Relaxed structures from a DFT study of NH3 adsorbed on amorphous Al2O3 with 7.2 OH per nm²

They can include metastable forms and reference structures, such as a clean host or a free molecule. Learned potentials proposed many of the starting structures, and made any amorphous part.

A slab (Al36H17NO61), relaxed in r2SCAN+rVV10 with the first 52 atoms held:
115
Lattice="10.3634 0 0 -0.0736 10.699 0 0 0 29" pbc="T T F"
H 0.559 4.656 5
H 9.607 0.713 5.199
H 5.632 10.403 5.731
O 0.467 5.129 5.829
O 9.748 10.666 5.761
H 9.216 6.821 6.071
O 5.081 10.394 6.52
H 5.85 3.325 6.611
H 1.074 0.032 6.696
O 8.667 6.339 6.703
O 9.895 2.857 6.856
O 7.309 9.059 6.923
O 7.394 1.112 7.008
O 5.21 2.731 7.013
O 2.407 3.369 7.13
Al 9.449 4.684 7.081
Al 1.776 5.05 7.104
O 2.843 6.349 7.106
Al 8.641 10.293 7.097
O 1.708 0.529 7.281
Al 1.059 2.227 7.485
Al 5.694 1.061 7.626
O 7.882 4.029 7.639
O 9.609 8.793 7.656
Al 8.473 2.212 7.85
Al 5.698 9.097 7.78
Al 8.071 7.673 7.858
O 3.776 9.044 8.201
Al 3.864 3.176 8.336
O 0.419 4.942 8.326
O 9.387 0.712 8.424
Al 3.141 7.388 8.432
O 4.031 1.361 8.509
O 6.329 7.542 8.528
Al 2.936 10.63 8.5
O 5.972 10.427 8.972
Al 6.879 4.149 9.114
O 0.801 2.328 9.245
O 5.134 4.168 9.174
Al 10.305 8.272 9.16
O 1.593 7.613 9.329
O 9.011 7.104 9.36
O 7.605 2.534 9.503
O 2.728 4.054 9.619
Al 0.226 0.58 9.739
O 4.096 6.629 9.674
Al 0.954 4.024 9.782
O 1.936 10.629 9.955
O 7.274 5.504 10.122
Al 5.875 6.843 10.183
O 9.971 9.604 10.252
Al 4.009 4.947 10.604
Al 5.897 10.122 10.643
Al 8.885 5.94 10.72
O 10.042 4.542 10.952
Al 8.03 1.821 11.085
Al 1.994 7.264 11.077
O 9.753 1.324 11.216
O 6.374 8.446 11.198
O 4.394 10.536 11.499
O 6.889 0.568 11.578
O 2.478 5.646 11.564
O 5.236 5.971 11.615
O 0.27 7.424 11.655
Al 2.558 10.393 11.683
O 4.527 3.555 11.753
Al 10.097 9.125 11.897
O 2.75 8.529 12.052
O 7.684 3.127 12.198
O 2.313 1.428 12.329
O 8.599 5.939 12.538
O 0.891 10.22 12.527
Al 0.412 1.2 12.712
Al 3.506 2.589 12.829
Al 6.034 3.338 12.761
Al 9.595 4.356 12.815
Al 7.066 8.474 12.88
Al 5.354 0.232 13.037
O 8.813 8.644 12.962
Al 2.262 5.343 13.304
Al 5.148 6.125 13.316
O 0.273 2.907 13.365
Al 9.965 7.011 13.424
O 5.088 1.911 13.497
O 0.541 5.48 13.519
H 1.21 3.256 13.655
O 2.627 3.729 13.8
O 6.618 9.976 13.78
O 9.432 0.892 13.942
O 6.024 4.689 13.9
O 3.502 6.548 13.872
O 6.477 7.148 13.857
Al 2.866 8.319 13.917
O 3.891 9.982 13.906
O 1.012 8.023 14.141
O 8.652 4.134 14.397
Al 7.607 5.634 14.353
Al 8.055 10.626 14.624
Al 9.186 2.498 14.86
O 8.957 6.812 14.943
H 3.903 10.056 14.876
H 0.857 8.3 15.052
O 7.621 1.538 15.336
H 8.694 7.679 15.319
O 3.037 8.578 15.687
O 8.464 9.424 15.821
H 6.883 1.775 15.894
O 10.068 2.481 16.343
N 7.011 5.584 16.303
H 2.995 7.811 16.257
H 0.461 3.056 16.445
H 6.203 4.989 16.447
H 9.046 9.711 16.528
H 6.787 6.513 16.648
H 7.783 5.225 16.856

A slab (Al36H17NO61), relaxed in r2SCAN+rVV10 with the first 52 atoms held:
115
Lattice="10.3634 0 0 -0.0736 10.699 0 0 0 29" pbc="T T F"
H 0.559 4.656 5
H 9.607 0.713 5.199
H 5.632 10.403 5.731
O 0.467 5.129 5.829
O 9.748 10.666 5.761
H 9.216 6.821 6.071
O 5.081 10.394 6.52
H 5.85 3.325 6.611
H 1.074 0.032 6.696
O 8.667 6.339 6.703
O 9.895 2.857 6.856
O 7.309 9.059 6.923
O 7.394 1.112 7.008
O 5.21 2.731 7.013
O 2.407 3.369 7.13
Al 9.449 4.684 7.081
Al 1.776 5.05 7.104
O 2.843 6.349 7.106
Al 8.641 10.293 7.097
O 1.708 0.529 7.281
Al 1.059 2.227 7.485
Al 5.694 1.061 7.626
O 7.882 4.029 7.639
O 9.609 8.793 7.656
Al 8.473 2.212 7.85
Al 5.698 9.097 7.78
Al 8.071 7.673 7.858
O 3.776 9.044 8.201
Al 3.864 3.176 8.336
O 0.419 4.942 8.326
O 9.387 0.712 8.424
Al 3.141 7.388 8.432
O 4.031 1.361 8.509
O 6.329 7.542 8.528
Al 2.936 10.63 8.5
O 5.972 10.427 8.972
Al 6.879 4.149 9.114
O 0.801 2.328 9.245
O 5.134 4.168 9.174
Al 10.305 8.272 9.16
O 1.593 7.613 9.329
O 9.011 7.104 9.36
O 7.605 2.534 9.503
O 2.728 4.054 9.619
Al 0.226 0.58 9.739
O 4.096 6.629 9.674
Al 0.954 4.024 9.782
O 1.936 10.629 9.955
O 7.274 5.504 10.122
Al 5.875 6.843 10.183
O 9.971 9.604 10.252
Al 4.009 4.947 10.604
Al 5.897 10.122 10.643
Al 8.885 5.941 10.72
O 10.042 4.543 10.951
Al 8.032 1.82 11.084
Al 1.994 7.264 11.078
O 9.753 1.322 11.22
O 6.372 8.446 11.199
O 4.394 10.539 11.496
O 6.889 0.57 11.576
O 2.48 5.646 11.565
O 5.237 5.968 11.615
O 0.27 7.423 11.654
Al 2.559 10.394 11.684
O 4.526 3.549 11.751
Al 10.099 9.125 11.897
O 2.752 8.53 12.051
O 7.685 3.129 12.194
O 2.318 1.427 12.336
O 8.599 5.94 12.537
O 0.893 10.22 12.525
Al 0.413 1.198 12.718
Al 6.035 3.347 12.749
Al 3.508 2.59 12.836
Al 9.595 4.359 12.814
Al 7.066 8.475 12.881
Al 5.354 0.233 13.032
O 8.813 8.643 12.96
Al 2.262 5.344 13.306
Al 5.147 6.128 13.317
O 0.273 2.909 13.358
Al 9.964 7.012 13.425
O 5.101 1.915 13.505
O 0.541 5.482 13.52
H 1.206 3.257 13.654
O 2.632 3.733 13.804
O 6.618 9.98 13.777
O 6.022 4.689 13.899
O 3.502 6.552 13.872
O 6.476 7.149 13.857
Al 2.865 8.322 13.917
O 3.892 9.986 13.903
O 9.445 0.89 13.956
O 1.01 8.026 14.14
O 8.648 4.135 14.393
Al 7.606 5.636 14.356
Al 8.051 10.634 14.625
Al 9.177 2.5 14.862
O 8.956 6.814 14.942
H 3.904 10.059 14.872
H 0.845 8.326 15.041
O 7.609 1.545 15.341
H 8.694 7.681 15.32
H 6.733 1.861 15.561
O 3.039 8.588 15.683
O 8.465 9.426 15.814
O 10.064 2.485 16.339
N 7.018 5.578 16.307
H 2.975 7.831 16.263
H 0.472 3.042 16.434
H 6.204 4.993 16.458
H 9.008 9.718 16.548
H 6.811 6.506 16.663
H 7.79 5.203 16.851

A slab (Al36H17NO61), relaxed in r2SCAN+rVV10 with the first 52 atoms held:
115
Lattice="10.3634 0 0 -0.0736 10.699 0 0 0 29" pbc="T T F"
H 0.559 4.656 5
H 9.607 0.713 5.199
H 5.632 10.403 5.731
O 0.467 5.129 5.829
O 9.748 10.666 5.761
H 9.216 6.821 6.071
O 5.081 10.394 6.52
H 5.85 3.325 6.611
H 1.074 0.032 6.696
O 8.667 6.339 6.703
O 9.895 2.857 6.856
O 7.309 9.059 6.923
O 7.394 1.112 7.008
O 5.21 2.731 7.013
O 2.407 3.369 7.13
Al 9.449 4.684 7.081
Al 1.776 5.05 7.104
O 2.843 6.349 7.106
Al 8.641 10.293 7.097
O 1.708 0.529 7.281
Al 1.059 2.227 7.485
Al 5.694 1.061 7.626
O 7.882 4.029 7.639
O 9.609 8.793 7.656
Al 8.473 2.212 7.85
Al 5.698 9.097 7.78
Al 8.071 7.673 7.858
O 3.776 9.044 8.201
Al 3.864 3.176 8.336
O 0.419 4.942 8.326
O 9.387 0.712 8.424
Al 3.141 7.388 8.432
O 4.031 1.361 8.509
O 6.329 7.542 8.528
Al 2.936 10.63 8.5
O 5.972 10.427 8.972
Al 6.879 4.149 9.114
O 0.801 2.328 9.245
O 5.134 4.168 9.174
Al 10.305 8.272 9.16
O 1.593 7.613 9.329
O 9.011 7.104 9.36
O 7.605 2.534 9.503
O 2.728 4.054 9.619
Al 0.226 0.58 9.739
O 4.096 6.629 9.674
Al 0.954 4.024 9.782
O 1.936 10.629 9.955
O 7.274 5.504 10.122
Al 5.875 6.843 10.183
O 9.971 9.604 10.252
Al 4.009 4.947 10.604
Al 5.897 10.122 10.643
Al 8.885 5.94 10.72
O 10.043 4.542 10.952
Al 8.03 1.821 11.085
Al 1.994 7.265 11.077
O 9.753 1.324 11.216
O 6.374 8.446 11.198
O 4.394 10.536 11.499
O 6.889 0.568 11.578
O 2.478 5.646 11.564
O 5.236 5.971 11.615
O 0.27 7.424 11.655
Al 2.558 10.393 11.683
O 4.527 3.555 11.754
Al 10.097 9.125 11.897
O 2.75 8.529 12.052
O 7.684 3.127 12.199
O 2.313 1.428 12.328
O 8.599 5.938 12.538
O 0.891 10.22 12.528
Al 0.412 1.2 12.712
Al 3.506 2.589 12.828
Al 6.034 3.338 12.762
Al 9.595 4.356 12.815
Al 7.066 8.474 12.88
Al 5.354 0.232 13.037
O 8.813 8.644 12.962
Al 2.262 5.343 13.304
Al 5.148 6.126 13.316
O 0.273 2.907 13.365
Al 9.965 7.011 13.424
O 5.088 1.911 13.496
O 0.541 5.48 13.52
H 1.212 3.256 13.655
O 2.626 3.729 13.8
O 6.618 9.976 13.781
O 9.431 0.893 13.94
O 6.024 4.69 13.9
O 3.503 6.548 13.872
O 6.477 7.148 13.857
Al 2.867 8.319 13.917
O 3.891 9.981 13.907
O 1.013 8.023 14.142
O 8.653 4.133 14.397
Al 7.607 5.633 14.353
Al 8.055 10.626 14.624
Al 9.188 2.498 14.86
O 8.958 6.812 14.943
H 3.903 10.056 14.876
H 0.857 8.299 15.052
O 7.623 1.538 15.339
H 8.694 7.679 15.319
O 3.038 8.577 15.687
O 8.465 9.424 15.821
H 6.898 1.768 15.917
O 10.07 2.48 16.342
N 7.012 5.585 16.303
H 2.995 7.81 16.256
H 0.464 3.055 16.445
H 6.218 4.972 16.451
H 9.05 9.71 16.526
H 6.764 6.511 16.639
H 7.791 5.25 16.861

A slab (Al36H17NO61), relaxed in r2SCAN+rVV10 with the first 52 atoms held:
115
Lattice="10.3634 0 0 -0.0736 10.699 0 0 0 29" pbc="T T F"
H 0.559 4.656 5
H 9.607 0.713 5.199
H 5.632 10.403 5.731
O 0.467 5.129 5.829
O 9.748 10.666 5.761
H 9.216 6.821 6.071
O 5.081 10.394 6.52
H 5.85 3.325 6.611
H 1.074 0.032 6.696
O 8.667 6.339 6.703
O 9.895 2.857 6.856
O 7.309 9.059 6.923
O 7.394 1.112 7.008
O 5.21 2.731 7.013
O 2.407 3.369 7.13
Al 9.449 4.684 7.081
Al 1.776 5.05 7.104
O 2.843 6.349 7.106
Al 8.641 10.293 7.097
O 1.708 0.529 7.281
Al 1.059 2.227 7.485
Al 5.694 1.061 7.626
O 7.882 4.029 7.639
O 9.609 8.793 7.656
Al 8.473 2.212 7.85
Al 5.698 9.097 7.78
Al 8.071 7.673 7.858
O 3.776 9.044 8.201
Al 3.864 3.176 8.336
O 0.419 4.942 8.326
O 9.387 0.712 8.424
Al 3.141 7.388 8.432
O 4.031 1.361 8.509
O 6.329 7.542 8.528
Al 2.936 10.63 8.5
O 5.972 10.427 8.972
Al 6.879 4.149 9.114
O 0.801 2.328 9.245
O 5.134 4.168 9.174
Al 10.305 8.272 9.16
O 1.593 7.613 9.329
O 9.011 7.104 9.36
O 7.605 2.534 9.503
O 2.728 4.054 9.619
Al 0.226 0.58 9.739
O 4.096 6.629 9.674
Al 0.954 4.024 9.782
O 1.936 10.629 9.955
O 7.274 5.504 10.122
Al 5.875 6.843 10.183
O 9.971 9.604 10.252
Al 4.009 4.947 10.604
Al 8.886 5.935 10.695
Al 5.943 10.135 10.653
O 10.055 4.555 10.96
Al 8.053 1.808 11.069
Al 1.972 7.265 11.085
O 9.787 1.363 11.198
O 6.352 8.421 11.174
O 7.099 0.441 11.514
O 4.432 10.541 11.505
O 2.457 5.643 11.569
O 5.23 5.956 11.62
O 0.248 7.447 11.693
Al 2.566 10.382 11.732
O 4.504 3.562 11.775
Al 10.055 9.152 11.902
O 2.742 8.504 12.064
O 7.615 3.084 12.19
O 2.28 1.457 12.281
O 8.605 5.936 12.51
O 0.872 10.22 12.536
Al 0.412 1.208 12.688
Al 3.457 2.604 12.818
Al 5.997 3.305 12.782
Al 9.679 4.379 12.811
Al 7.011 8.504 12.843
O 8.762 8.672 12.979
Al 5.127 0.175 13.153
Al 2.256 5.361 13.314
Al 5.109 6.126 13.322
O 0.28 2.914 13.35
O 5.021 1.894 13.515
O 0.538 5.526 13.549
Al 9.944 7.053 13.465
H 1.217 3.251 13.683
O 2.602 3.742 13.814
O 6.471 7.135 13.794
O 6.465 9.966 13.764
O 3.499 10.153 13.807
O 9.392 0.892 13.89
O 6.034 4.697 13.917
O 3.477 6.566 13.884
Al 2.804 8.358 13.951
Al 7.625 5.629 14.08
O 0.954 8.06 14.209
O 8.651 4.144 14.346
Al 7.974 10.634 14.535
H 3.125 0.014 14.562
Al 9.142 2.486 14.785
O 8.83 6.753 14.939
H 0.815 8.296 15.134
O 7.559 1.56 15.246
H 8.526 7.603 15.321
H 6.791 1.839 15.743
O 3.056 8.55 15.705
O 8.385 9.432 15.728
N 2.464 0.785 15.79
H 1.526 1.192 15.854
H 3.097 1.483 16.163
O 10.175 2.378 16.178
H 3.151 7.737 16.201
H 2.436 10.668 16.397
H 0.076 3.19 16.611
H 8.741 9.727 16.566
